Relaxed structures from a DFT study of interstitial H in a stack of monoclinic HfO2(001) between TaC(001) electrodes

They can include metastable forms and reference structures, such as a clean host or a free molecule. Learned potentials proposed many of the starting structures, and made any amorphous part.

A periodic cell (C65HHf60O120Ta65), relaxed in r2SCAN:
311
Lattice="11.465 0 0 0.1213 11.555 0 0.0955 0.932 28.1631" pbc="T T T"
Ta 11.364 0.484 0.033
C 10.886 2.72 0.019
C 3.84 3.559 0.002
C 1.222 5.373 0
Ta 3.378 5.73 0.042
Ta 5.176 8.574 0.034
Ta 9.773 9.389 0.012
C 9.163 0.067 0.06
Ta 4.243 1.342 0.07
Ta 8.789 2.341 0.086
Ta 1.606 3.158 0.086
Ta 6.091 3.951 0.082
Ta 7.953 6.659 0.054
Ta 0.867 7.588 0.057
C 4.866 10.712 0.083
Ta 7.115 11.217 0.087
Ta 10.513 4.988 0.201
Ta 5.628 6.248 2.134
C 11.354 0.495 2.225
Ta 2.08 0.921 2.215
C 4.301 1.368 2.221
Ta 6.545 1.827 2.193
Ta 10.902 2.669 2.248
C 1.663 3.149 2.234
Ta 3.893 3.587 2.232
C 6.078 4.038 2.24
C 10.507 4.944 2.248
C 3.462 5.816 2.213
C 7.873 6.72 2.207
Ta 10.103 7.21 2.246
C 0.84 7.602 2.22
Ta 3.042 8.049 2.211
C 5.269 8.493 2.208
Ta 7.501 8.931 2.157
C 9.686 9.388 2.21
Ta 0.419 9.845 2.226
C 2.637 10.265 2.202
C 7.066 11.153 2.236
Ta 9.294 11.579 2.248
C 8.726 2.272 2.252
Ta 8.242 4.512 2.266
Ta 1.306 5.385 2.257
Ta 4.839 10.71 2.253
C 2.095 0.935 4.441
Ta 4.315 1.377 4.436
C 6.515 1.824 4.447
Ta 1.647 3.153 4.445
C 3.875 3.599 4.444
Ta 6.093 4.059 4.436
C 8.303 4.494 4.446
Ta 3.454 5.808 4.424
C 5.701 6.241 4.402
Ta 7.87 6.722 4.441
C 2.998 8.069 4.386
Ta 5.282 8.497 4.443
C 7.475 8.934 4.442
C 0.431 9.832 4.43
C 4.844 10.709 4.444
Ta 7.054 11.147 4.446
Ta 11.369 0.512 4.457
Ta 8.714 2.274 4.457
C 10.928 2.715 4.493
Ta 10.516 4.935 4.452
C 1.248 5.376 4.467
C 10.091 7.16 4.468
Ta 0.835 7.595 4.468
Ta 9.682 9.374 4.457
Ta 2.632 10.258 4.452
C 9.272 11.612 4.454
H 4.41 7.169 5.642
Ta 8.316 4.501 6.632
Ta 3.097 7.972 6.608
Ta 0.373 9.822 6.629
Ta 4.895 10.725 6.631
C 7.072 11.172 6.647
C 11.367 0.495 6.69
Ta 2.116 0.995 6.664
C 4.304 1.381 6.654
Ta 6.495 1.831 6.7
C 8.72 2.275 6.666
C 1.665 3.157 6.702
Ta 3.847 3.601 6.662
C 6.083 4.053 6.652
C 10.505 4.941 6.696
Ta 1.247 5.341 6.691
C 3.411 5.741 6.722
Ta 5.671 6.268 6.726
C 7.874 6.707 6.654
Ta 10.051 7.173 6.71
C 0.838 7.597 6.668
C 5.339 8.574 6.716
Ta 7.527 8.958 6.74
C 9.686 9.392 6.655
C 2.641 10.254 6.659
Ta 9.268 11.597 6.665
Ta 10.933 2.713 6.785
Ta 2.632 10.179 8.708
Ta 11.433 0.483 8.839
Ta 4.246 1.3 8.827
Ta 8.724 2.303 8.817
Ta 6.045 3.988 8.81
C 8.283 4.491 8.831
Ta 7.879 6.585 8.821
Ta 0.861 7.601 8.817
C 3.03 8.024 8.835
Ta 5.224 8.567 8.81
Ta 9.76 9.488 8.819
Ta 7.077 11.264 8.804
C 2.147 0.931 8.918
C 6.487 1.845 8.931
Ta 1.681 3.187 8.907
C 3.856 3.59 8.865
Ta 10.517 4.939 8.864
Ta 3.421 5.838 8.884
C 0.461 9.827 8.851
C 4.833 10.696 8.905
C 9.304 11.634 8.903
C 1.245 5.377 8.975
C 5.667 6.241 8.985
C 10.025 7.144 9.01
C 7.509 9.019 8.973
C 10.901 2.711 9.172
O 4.401 1.451 10.942
O 7.823 6.517 10.923
O 0.299 7.71 10.905
O 8.405 2.437 10.969
O 5.707 8.406 10.954
O 9.688 9.647 11.009
O 0.945 11.654 10.99
Hf 6.41 1.876 11.133
O 1.724 2.953 11.129
O 6.049 4 11.129
O 3.719 5.68 11.053
O 7.087 11.381 11.056
Hf 5.8 6.024 11.15
Hf 7.556 9.453 11.167
O 10.312 5.052 11.292
O 2.973 8.739 11.289
Hf 10.191 3.01 11.411
Hf 9.806 7.008 11.367
Hf 2.547 1.054 11.638
Hf 10.964 10.845 12.015
Hf 2.693 4.379 12.223
Hf 1.572 7.937 12.319
O 10.291 1.18 12.405
Hf 4.522 9.113 12.424
O 8.447 8.248 12.583
O 3.62 10.929 12.626
O 1.695 6.011 12.782
O 3.258 2.501 13.187
O 5.434 7.219 13.209
O 0.798 9.637 13.185
O 6.41 9.812 13.309
O 1.496 0.649 13.507
O 6.023 1.559 13.526
O 9.226 3.159 13.472
O 11.024 7.31 13.486
O 4.192 4.836 13.646
O 1.062 3.879 13.783
O 8.117 6.076 13.919
O 3.232 8.477 13.913
O 10.154 10.78 13.936
Hf 7.316 7.876 14.193
Hf 9.541 1.263 14.339
Hf 4.925 3.094 14.41
Hf 2.476 10.563 14.373
Hf 0.426 5.726 14.473
Hf 6.27 11.354 14.693
Hf 1.694 2.248 14.762
Hf 4.141 6.648 14.819
Hf 10.841 9.037 14.82
Hf 8.5 4.436 14.857
O 11.184 1.799 15.22
O 6.55 3.992 15.208
O 4.311 11.071 15.168
O 2.089 6.343 15.31
O 8.895 8.616 15.252
O 8.158 11.768 15.482
O 10.459 4.77 15.687
O 3.572 2.48 15.783
O 5.981 7.027 15.792
O 1.295 9.415 15.766
O 6.609 9.614 16.03
O 8.901 2.57 16.064
O 11.279 7.218 16.123
O 2.088 11.88 16.06
O 4.338 5.001 16.235
O 5.793 1.057 16.418
O 3.679 7.872 16.546
O 1.303 3.315 16.583
O 10.491 10.136 16.6
O 8.213 5.458 16.719
Hf 3.837 0.57 17.012
Hf 10.76 2.911 17.015
Hf 1.694 7.536 17.043
Hf 8.484 9.777 16.965
Hf 6.201 5.207 17.099
Hf 7.54 1.598 17.325
Hf 9.938 6.236 17.444
Hf 5.391 8.524 17.395
Hf 0.783 10.823 17.411
Hf 3.034 3.947 17.47
O 11.215 1.081 17.77
O 8.966 8.001 17.825
O 4.467 10.342 17.804
O 6.674 3.388 17.86
O 2.158 5.771 17.913
O 8.563 11.484 18.239
O 3.886 2.213 18.361
O 10.834 4.546 18.37
O 6.266 6.835 18.439
O 1.713 9.152 18.4
O 9.279 2.486 18.647
O 2.479 11.694 18.623
O 7.054 9.4 18.656
O 4.76 4.749 18.827
O 0.15 7.106 18.75
O 6.478 1.244 19.162
O 4.299 8.196 19.219
O 1.96 3.621 19.259
O 8.911 5.928 19.341
O 11.245 10.534 19.256
Hf 10.129 0.76 19.58
Hf 3.368 10.007 19.624
Hf 5.64 3.054 19.691
Hf 1.075 5.436 19.688
Hf 7.938 7.723 19.681
Hf 2.389 1.767 19.986
Hf 9.36 4.093 20.032
Hf 7.101 11.027 20.016
Hf 4.816 6.448 20.124
Hf 0.184 8.733 20.112
O 0.379 1.486 20.382
O 9.649 8.519 20.395
O 5.105 10.705 20.432
O 2.825 6.051 20.542
O 7.376 3.669 20.55
O 4.267 2.079 20.935
O 8.972 11.278 20.882
O 11.233 4.377 20.987
O 6.702 6.668 21.085
O 2.092 9.017 21.057
O 9.587 2.196 21.244
O 2.798 11.48 21.196
O 7.35 9.179 21.28
O 0.572 6.826 21.387
O 5.17 4.479 21.54
O 2.013 2.792 21.837
O 4.412 7.6 21.834
O 6.733 12.188 21.865
O 9.034 4.938 21.977
O 11.259 9.729 21.985
Hf 4.718 11.804 22.194
Hf 11.466 2.478 22.256
Hf 2.465 7.178 22.324
Hf 9.205 9.494 22.273
Hf 7.081 4.753 22.382
Hf 8.304 1.442 22.632
Hf 3.673 3.474 22.62
Hf 10.798 5.716 22.718
Hf 1.554 10.53 22.674
O 9.645 7.469 22.8
Hf 6.149 8.153 22.77
O 3.138 5.424 23.149
O 0.604 12.287 23.094
O 5.299 10.088 23.181
O 4.542 1.865 23.515
O 7.246 3.044 23.5
O 9.16 11.296 23.459
O 0.224 4.038 23.572
O 6.939 6.346 23.714
O 2.426 8.835 23.726
O 3.239 11.418 23.695
O 9.94 2.153 23.856
O 7.846 9.004 23.885
O 1.04 6.659 24.055
O 4.964 7.922 24.42
O 2.777 3.327 24.524
O 9.822 5.394 24.617
Hf 8.802 7.127 24.648
O 0.592 10.341 24.598
Hf 4.06 9.773 24.803
Hf 10.701 11.81 24.814
Hf 2.263 5.235 25.032
Hf 3.251 1.456 25.173
Hf 0.692 8.438 25.159
O 10.307 8.17 25.286
Hf 10.623 3.55 25.422
Hf 6.773 2.72 25.91
Hf 5.673 6.688 25.887
Hf 7.612 10.158 25.877
O 7.239 12.168 25.921
O 11.376 1.658 25.99
O 6.189 4.763 25.991
O 3.593 6.35 25.997
O 4.761 2.145 26.123
O 8.758 3.165 26.12
O 0.923 4.351 26.134
O 7.555 7.749 26.104
O 5.579 9.8 26.078
O 9.62 10.642 26.055
O 3.11 11.18 26.081
C 2.206 1.876 28.013
C 6.638 2.739 28.123
C 5.724 7.139 28.063
C 3.163 8.968 28.067
C 7.59 9.909 28.076
C 0.542 10.766 28.088
C 8.415 5.442 28.152
C 10.184 8.093 28.151
Ta 2.712 11.202 28.151

A periodic cell (C65HHf60O120Ta65), relaxed in r2SCAN:
311
Lattice="11.465 0 0 0.1213 11.555 0 0.0955 0.932 28.1631" pbc="T T T"
Ta 11.366 0.483 0.033
C 10.888 2.721 0.019
C 3.844 3.56 0.001
C 1.225 5.374 0.002
Ta 3.382 5.724 0.044
Ta 5.173 8.571 0.033
Ta 9.774 9.388 0.012
C 9.165 0.066 0.061
Ta 4.247 1.348 0.071
Ta 8.79 2.344 0.09
Ta 1.608 3.155 0.086
Ta 6.093 3.955 0.084
Ta 7.955 6.658 0.055
Ta 0.869 7.587 0.059
C 4.867 10.712 0.083
Ta 7.12 11.218 0.088
Ta 10.517 4.989 0.201
Ta 5.632 6.25 2.132
C 11.358 0.494 2.226
Ta 2.083 0.925 2.211
C 4.302 1.371 2.22
Ta 6.543 1.829 2.194
Ta 10.905 2.668 2.248
C 1.665 3.15 2.234
Ta 3.888 3.596 2.237
C 6.081 4.041 2.242
C 10.511 4.945 2.248
C 3.466 5.817 2.213
C 7.874 6.719 2.207
Ta 10.106 7.21 2.248
C 0.847 7.602 2.223
Ta 3.045 8.042 2.215
C 5.268 8.492 2.205
Ta 7.504 8.929 2.159
C 9.69 9.388 2.209
Ta 0.422 9.845 2.227
C 2.637 10.262 2.203
C 7.067 11.154 2.241
Ta 9.301 11.58 2.248
C 8.729 2.273 2.254
Ta 8.251 4.513 2.268
Ta 1.31 5.384 2.262
Ta 4.837 10.706 2.253
C 2.097 0.939 4.44
Ta 4.316 1.38 4.435
C 6.513 1.822 4.448
Ta 1.647 3.152 4.445
C 3.877 3.595 4.446
Ta 6.099 4.06 4.439
C 8.306 4.497 4.449
Ta 3.482 5.819 4.431
C 5.672 6.27 4.432
Ta 7.867 6.723 4.441
C 3.051 8.038 4.42
Ta 5.259 8.474 4.442
C 7.517 8.911 4.407
C 0.436 9.828 4.433
C 4.797 10.745 4.41
Ta 7.064 11.157 4.447
Ta 11.37 0.505 4.456
Ta 8.72 2.279 4.46
C 10.935 2.716 4.494
Ta 10.514 4.936 4.452
C 1.251 5.375 4.465
C 10.097 7.158 4.468
Ta 0.844 7.595 4.468
Ta 9.692 9.374 4.458
Ta 2.626 10.264 4.454
C 9.27 11.61 4.456
H 6.178 9.781 5.637
C 6.083 4.047 6.647
Ta 8.306 4.492 6.633
Ta 3.057 7.985 6.622
Ta 0.384 9.826 6.635
Ta 4.915 10.683 6.619
C 11.37 0.498 6.69
Ta 2.111 0.986 6.668
C 4.302 1.372 6.654
Ta 6.489 1.855 6.701
C 8.73 2.281 6.669
C 1.676 3.159 6.697
Ta 3.853 3.629 6.656
C 10.51 4.944 6.698
Ta 1.267 5.344 6.681
C 3.46 5.813 6.681
Ta 5.678 6.24 6.729
C 7.886 6.714 6.654
Ta 10.07 7.169 6.708
C 0.831 7.591 6.667
C 5.225 8.404 6.708
Ta 7.502 8.956 6.742
C 9.678 9.383 6.661
C 2.649 10.263 6.661
C 7.122 11.247 6.685
Ta 9.288 11.606 6.668
Ta 10.943 2.721 6.786
Ta 2.626 10.177 8.713
Ta 11.432 0.488 8.846
Ta 4.259 1.284 8.824
Ta 8.723 2.304 8.82
Ta 6.04 3.99 8.816
C 8.293 4.492 8.836
Ta 7.877 6.575 8.822
Ta 0.855 7.602 8.82
C 3.035 8.014 8.845
Ta 5.22 8.56 8.809
Ta 9.765 9.492 8.819
Ta 7.094 11.262 8.803
C 2.154 0.934 8.919
C 6.487 1.84 8.933
Ta 1.701 3.191 8.902
C 3.859 3.592 8.862
Ta 10.528 4.938 8.862
Ta 3.426 5.848 8.886
C 0.463 9.826 8.863
C 4.828 10.691 8.899
C 9.307 11.637 8.91
C 1.249 5.379 8.973
C 5.668 6.242 8.982
C 10.025 7.146 9.004
C 7.506 9.016 8.974
C 10.907 2.713 9.171
O 4.402 1.45 10.94
O 7.822 6.524 10.925
O 0.295 7.704 10.905
O 8.404 2.44 10.972
O 5.698 8.4 10.954
O 9.686 9.633 11.011
O 0.934 11.67 10.988
Hf 6.41 1.877 11.133
O 1.729 2.957 11.124
O 6.045 3.999 11.128
O 3.715 5.685 11.052
Hf 5.795 6.026 11.146
O 7.089 11.377 11.058
Hf 7.551 9.444 11.167
O 10.311 5.055 11.302
O 2.964 8.758 11.286
Hf 10.19 3.013 11.412
Hf 9.802 7.01 11.375
Hf 2.546 1.058 11.634
Hf 10.959 10.847 12.009
Hf 2.691 4.382 12.223
Hf 1.57 7.941 12.315
O 10.282 1.18 12.405
Hf 4.518 9.116 12.423
O 8.442 8.25 12.59
O 3.619 10.935 12.627
O 1.696 6.016 12.784
O 3.257 2.504 13.186
O 5.43 7.224 13.213
O 0.793 9.64 13.179
O 6.404 9.813 13.307
O 1.494 0.652 13.504
O 6.02 1.559 13.528
O 9.225 3.16 13.472
O 11.019 7.312 13.483
O 4.191 4.838 13.644
O 1.059 3.88 13.781
O 8.113 6.079 13.922
O 3.225 8.478 13.908
O 10.15 10.78 13.932
Hf 7.31 7.879 14.199
Hf 9.538 1.263 14.338
Hf 4.921 3.096 14.409
Hf 2.472 10.566 14.37
Hf 0.424 5.729 14.471
Hf 6.266 11.355 14.691
Hf 1.692 2.249 14.759
Hf 4.138 6.648 14.818
Hf 10.838 9.039 14.817
Hf 8.498 4.438 14.857
O 11.181 1.799 15.218
O 6.548 3.992 15.208
O 4.308 11.07 15.168
O 2.086 6.342 15.311
O 8.895 8.616 15.254
O 8.155 11.767 15.481
O 10.457 4.771 15.686
O 3.569 2.479 15.781
O 5.977 7.024 15.795
O 1.292 9.417 15.763
O 6.607 9.608 16.026
O 8.899 2.57 16.064
O 11.277 7.219 16.122
O 2.085 11.881 16.058
O 4.335 4.999 16.233
O 5.791 1.054 16.42
O 3.676 7.874 16.543
O 1.301 3.316 16.581
O 10.488 10.139 16.598
O 8.211 5.457 16.72
Hf 3.835 0.569 17.012
Hf 10.758 2.911 17.014
Hf 1.692 7.536 17.042
Hf 8.482 9.777 16.965
Hf 6.198 5.207 17.099
Hf 7.538 1.598 17.325
Hf 9.936 6.236 17.444
Hf 5.388 8.523 17.396
Hf 0.781 10.823 17.409
Hf 3.031 3.946 17.469
O 11.214 1.081 17.77
O 8.965 8.002 17.825
O 4.465 10.341 17.804
O 6.672 3.387 17.86
O 2.157 5.772 17.913
O 8.561 11.484 18.238
O 3.884 2.213 18.36
O 10.832 4.546 18.369
O 6.265 6.834 18.44
O 1.711 9.153 18.398
O 9.277 2.486 18.646
O 2.478 11.694 18.622
O 0.149 7.106 18.749
O 7.052 9.401 18.654
O 4.759 4.749 18.826
O 6.477 1.244 19.163
O 4.296 8.195 19.219
O 1.958 3.62 19.258
O 8.91 5.929 19.341
O 11.243 10.533 19.255
Hf 10.128 0.761 19.58
Hf 3.366 10.007 19.624
Hf 5.639 3.054 19.691
Hf 1.074 5.437 19.689
Hf 7.937 7.724 19.681
Hf 2.388 1.767 19.986
Hf 9.359 4.094 20.032
Hf 7.1 11.028 20.016
Hf 4.815 6.447 20.124
Hf 0.183 8.734 20.111
O 0.378 1.486 20.382
O 9.648 8.519 20.395
O 5.103 10.705 20.432
O 7.376 3.671 20.549
O 2.824 6.05 20.542
O 4.266 2.079 20.934
O 8.971 11.279 20.882
O 11.232 4.378 20.987
O 6.702 6.669 21.085
O 2.091 9.017 21.056
O 9.586 2.196 21.244
O 2.797 11.48 21.196
O 7.35 9.18 21.279
O 0.571 6.826 21.387
O 5.169 4.479 21.539
O 2.012 2.793 21.836
O 4.411 7.6 21.834
O 6.732 12.187 21.865
O 9.034 4.939 21.977
O 11.258 9.73 21.983
Hf 4.717 11.804 22.195
Hf 11.465 2.478 22.257
Hf 2.464 7.177 22.324
Hf 9.205 9.494 22.273
Hf 7.081 4.753 22.382
Hf 8.304 1.442 22.632
Hf 3.672 3.474 22.62
Hf 10.797 5.716 22.719
Hf 1.554 10.53 22.675
O 9.647 7.47 22.801
Hf 6.149 8.153 22.771
O 3.138 5.424 23.149
O 0.604 12.287 23.094
O 5.299 10.088 23.18
O 4.541 1.865 23.515
O 7.247 3.044 23.497
O 9.16 11.296 23.459
O 0.223 4.038 23.572
O 6.939 6.346 23.715
O 2.426 8.835 23.725
O 3.238 11.418 23.696
O 9.939 2.152 23.856
O 7.846 9.003 23.884
O 1.041 6.659 24.055
O 4.965 7.922 24.42
O 2.777 3.327 24.525
O 9.82 5.394 24.616
Hf 8.803 7.128 24.649
O 0.591 10.34 24.597
Hf 4.06 9.773 24.804
Hf 10.701 11.81 24.814
Hf 2.264 5.236 25.033
Hf 3.251 1.455 25.176
Hf 0.695 8.438 25.159
O 10.309 8.166 25.289
Hf 10.624 3.55 25.423
Hf 6.774 2.721 25.915
Hf 5.675 6.689 25.887
Hf 7.613 10.159 25.879
O 7.242 12.169 25.925
O 11.376 1.658 25.99
O 6.191 4.765 25.993
O 3.595 6.351 25.998
O 4.763 2.145 26.122
O 8.759 3.166 26.121
O 0.923 4.354 26.134
O 7.556 7.75 26.104
O 5.58 9.802 26.078
O 9.622 10.641 26.054
O 3.109 11.178 26.082
C 2.207 1.876 28.009
C 6.639 2.741 28.125
C 5.725 7.142 28.065
C 3.165 8.969 28.07
C 7.593 9.911 28.075
C 0.545 10.765 28.09
C 8.416 5.443 28.153
C 10.188 8.092 28.153
Ta 2.712 11.206 28.152

A periodic cell (C65HHf60O120Ta65), relaxed in r2SCAN:
311
Lattice="11.465 0 0 0.1213 11.555 0 0.0955 0.932 28.1631" pbc="T T T"
Ta 11.368 0.48 0.035
C 10.889 2.722 0.018
C 3.846 3.558 0.002
C 1.227 5.373 0.002
Ta 3.385 5.722 0.044
Ta 5.172 8.57 0.031
Ta 9.777 9.388 0.012
C 9.165 0.065 0.059
Ta 4.247 1.347 0.072
Ta 8.793 2.341 0.089
Ta 1.606 3.155 0.087
Ta 6.1 3.953 0.084
Ta 7.952 6.659 0.054
Ta 0.871 7.587 0.059
C 4.867 10.71 0.084
Ta 7.117 11.215 0.086
Ta 10.515 4.988 0.201
Ta 5.636 6.25 2.137
C 11.361 0.491 2.231
Ta 2.091 0.924 2.21
C 4.304 1.365 2.223
Ta 6.538 1.824 2.193
Ta 10.912 2.665 2.249
C 1.668 3.148 2.234
Ta 3.891 3.592 2.236
C 6.081 4.039 2.243
C 10.511 4.945 2.247
C 3.466 5.816 2.212
C 7.876 6.719 2.209
Ta 10.104 7.212 2.246
C 0.849 7.601 2.224
Ta 3.048 8.042 2.216
C 5.269 8.49 2.2
Ta 7.498 8.928 2.156
C 9.689 9.384 2.209
Ta 0.424 9.843 2.228
C 2.641 10.261 2.206
C 7.064 11.151 2.233
Ta 9.296 11.572 2.245
C 8.729 2.271 2.254
Ta 8.25 4.516 2.266
Ta 1.309 5.383 2.259
Ta 4.837 10.701 2.255
Ta 11.376 0.497 4.447
C 2.1 0.932 4.442
Ta 4.326 1.373 4.437
C 6.516 1.821 4.448
Ta 8.695 2.282 4.449
Ta 1.658 3.157 4.444
C 3.881 3.595 4.446
Ta 6.085 4.06 4.44
C 8.305 4.495 4.449
Ta 3.474 5.821 4.43
C 5.674 6.265 4.433
Ta 7.876 6.722 4.44
C 3.053 8.035 4.419
Ta 5.281 8.479 4.444
C 7.476 8.929 4.438
C 0.436 9.825 4.436
C 4.847 10.705 4.442
Ta 7.052 11.136 4.445
C 9.237 11.567 4.424
C 10.95 2.755 4.469
Ta 10.526 4.946 4.45
C 1.258 5.376 4.463
C 10.096 7.162 4.469
Ta 0.839 7.587 4.469
Ta 9.676 9.371 4.456
Ta 2.641 10.259 4.462
H 10.165 1.339 5.735
Ta 8.295 4.502 6.638
Ta 3.081 7.994 6.619
Ta 0.399 9.819 6.638
Ta 4.874 10.692 6.631
C 7.076 11.161 6.647
Ta 2.125 0.974 6.675
C 4.306 1.373 6.656
Ta 6.49 1.829 6.702
C 8.665 2.315 6.689
C 1.677 3.16 6.7
Ta 3.864 3.617 6.656
C 6.08 4.049 6.653
C 10.518 4.936 6.699
Ta 1.271 5.354 6.681
C 3.468 5.814 6.679
Ta 5.686 6.27 6.721
C 7.882 6.712 6.651
Ta 10.055 7.157 6.708
C 0.836 7.593 6.667
C 5.274 8.485 6.655
Ta 7.491 8.935 6.728
C 9.68 9.39 6.66
C 2.648 10.25 6.665
Ta 9.298 11.621 6.659
C 11.461 0.434 6.756
Ta 10.936 2.721 6.786
Ta 2.643 10.159 8.727
Ta 4.259 1.286 8.829
Ta 8.723 2.3 8.816
Ta 6.029 3.985 8.814
C 8.29 4.496 8.836
Ta 7.898 6.583 8.825
Ta 0.841 7.592 8.818
C 3.049 8.012 8.84
Ta 5.255 8.563 8.804
Ta 9.746 9.495 8.815
Ta 7.078 11.261 8.797
Ta 11.443 0.482 8.856
C 2.157 0.932 8.935
C 6.487 1.845 8.932
Ta 1.703 3.194 8.901
C 3.861 3.594 8.863
Ta 10.535 4.942 8.861
Ta 3.415 5.854 8.879
C 0.463 9.815 8.863
C 4.842 10.687 8.907
C 9.296 11.623 8.904
C 1.254 5.379 8.975
C 5.675 6.239 8.976
C 10.033 7.142 9.007
C 7.508 9.008 8.966
C 10.903 2.713 9.186
O 4.404 1.452 10.943
O 7.824 6.535 10.925
O 0.29 7.703 10.909
O 8.403 2.44 10.969
O 3.718 5.694 11.049
O 5.694 8.401 10.953
O 9.682 9.629 11.01
O 0.93 11.663 10.992
Hf 6.41 1.874 11.133
O 1.733 2.962 11.125
O 6.044 4.002 11.131
Hf 5.795 6.028 11.14
O 7.087 11.374 11.057
Hf 7.546 9.443 11.164
O 10.309 5.058 11.315
O 2.955 8.782 11.276
Hf 10.183 3.019 11.42
Hf 9.803 7.013 11.393
Hf 2.543 1.061 11.627
Hf 10.951 10.844 12.012
Hf 2.694 4.388 12.22
Hf 1.571 7.947 12.311
O 10.277 1.179 12.404
Hf 4.515 9.121 12.419
O 8.439 8.258 12.595
O 3.621 10.941 12.63
O 1.698 6.022 12.782
O 3.256 2.508 13.185
O 5.428 7.23 13.214
O 0.788 9.64 13.181
O 6.399 9.816 13.307
O 1.492 0.655 13.502
O 6.02 1.561 13.528
O 9.219 3.16 13.474
O 11.012 7.312 13.479
O 4.191 4.841 13.644
O 1.058 3.884 13.777
O 8.112 6.083 13.92
O 3.221 8.48 13.899
O 10.147 10.781 13.935
Hf 7.304 7.884 14.201
Hf 9.535 1.264 14.34
Hf 4.92 3.098 14.407
Hf 2.471 10.57 14.368
Hf 0.423 5.73 14.467
Hf 6.263 11.357 14.691
Hf 1.691 2.252 14.757
Hf 4.136 6.65 14.816
Hf 10.836 9.039 14.82
Hf 8.495 4.442 14.857
O 11.18 1.803 15.216
O 6.546 3.995 15.207
O 4.306 11.07 15.169
O 2.084 6.345 15.309
O 8.893 8.616 15.255
O 8.152 11.768 15.482
O 10.456 4.774 15.683
O 3.569 2.481 15.78
O 5.976 7.024 15.795
O 1.291 9.419 15.762
O 6.606 9.607 16.023
O 8.897 2.572 16.064
O 11.276 7.221 16.119
O 2.084 11.884 16.057
O 4.333 5.002 16.233
O 5.789 1.055 16.419
O 3.674 7.878 16.539
O 1.3 3.319 16.578
O 10.487 10.14 16.599
O 8.21 5.459 16.72
Hf 3.833 0.571 17.011
Hf 10.757 2.912 17.013
Hf 1.691 7.538 17.041
Hf 8.481 9.778 16.965
Hf 6.196 5.208 17.099
Hf 7.537 1.599 17.325
Hf 9.935 6.238 17.442
Hf 5.387 8.524 17.395
Hf 0.78 10.825 17.409
Hf 3.03 3.948 17.467
O 11.212 1.083 17.768
O 8.964 8.003 17.825
O 4.465 10.342 17.804
O 6.671 3.388 17.858
O 2.157 5.774 17.911
O 8.561 11.485 18.238
O 3.882 2.215 18.36
O 10.831 4.548 18.367
O 6.264 6.836 18.439
O 1.71 9.154 18.397
O 9.276 2.487 18.645
O 2.477 11.695 18.621
O 0.148 7.107 18.747
O 7.051 9.402 18.653
O 4.758 4.75 18.825
O 6.476 1.245 19.162
O 4.295 8.195 19.217
O 1.957 3.621 19.256
O 8.91 5.93 19.34
O 11.243 10.535 19.254
Hf 10.127 0.762 19.579
Hf 3.365 10.008 19.623
Hf 5.638 3.055 19.69
Hf 1.073 5.438 19.687
Hf 7.936 7.724 19.68
Hf 2.387 1.768 19.985
Hf 9.358 4.095 20.03
Hf 7.099 11.028 20.016
Hf 4.815 6.448 20.123
Hf 0.183 8.735 20.11
O 0.378 1.486 20.381
O 9.647 8.52 20.394
O 5.103 10.705 20.431
O 7.375 3.671 20.547
O 2.823 6.051 20.541
O 4.266 2.079 20.933
O 8.971 11.28 20.882
O 11.232 4.378 20.985
O 6.701 6.669 21.084
O 2.09 9.017 21.054
O 9.586 2.197 21.243
O 2.796 11.481 21.195
O 7.349 9.18 21.279
O 0.57 6.826 21.385
O 5.169 4.479 21.538
O 2.012 2.793 21.835
O 4.411 7.6 21.832
O 6.732 12.187 21.864
O 9.033 4.939 21.975
O 11.258 9.73 21.982
Hf 4.716 11.804 22.195
Hf 11.464 2.478 22.255
Hf 2.464 7.177 22.322
Hf 9.205 9.494 22.272
Hf 7.081 4.753 22.381
Hf 8.304 1.44 22.631
Hf 3.672 3.474 22.619
Hf 10.797 5.716 22.717
Hf 1.553 10.53 22.674
O 9.647 7.471 22.8
Hf 6.148 8.153 22.77
O 3.137 5.424 23.147
O 0.604 12.287 23.093
O 5.298 10.087 23.18
O 4.541 1.865 23.515
O 7.247 3.044 23.497
O 9.161 11.295 23.458
O 0.223 4.038 23.57
O 6.939 6.346 23.713
O 2.426 8.835 23.724
O 3.238 11.418 23.695
O 9.94 2.152 23.855
O 7.846 9.002 23.884
O 1.041 6.659 24.053
O 4.964 7.921 24.42
O 2.777 3.326 24.524
O 9.82 5.393 24.614
Hf 8.803 7.127 24.647
O 0.591 10.34 24.596
Hf 4.06 9.772 24.803
Hf 10.701 11.81 24.814
Hf 2.264 5.235 25.031
Hf 3.252 1.455 25.176
Hf 0.695 8.437 25.158
O 10.309 8.165 25.289
Hf 10.624 3.55 25.421
Hf 6.775 2.72 25.913
Hf 5.675 6.687 25.887
Hf 7.615 10.157 25.878
O 7.242 12.168 25.921
O 11.377 1.657 25.99
O 6.193 4.764 25.992
O 3.596 6.348 25.997
O 4.764 2.144 26.123
O 8.76 3.165 26.121
O 0.922 4.354 26.132
O 7.557 7.748 26.103
O 5.581 9.799 26.077
O 9.623 10.64 26.053
O 3.11 11.178 26.082
C 2.208 1.874 28.01
C 6.64 2.739 28.124
C 5.725 7.141 28.065
C 3.166 8.967 28.069
C 7.592 9.909 28.075
C 0.546 10.763 28.088
C 8.415 5.442 28.155
C 10.187 8.092 28.153
Ta 2.713 11.204 28.152
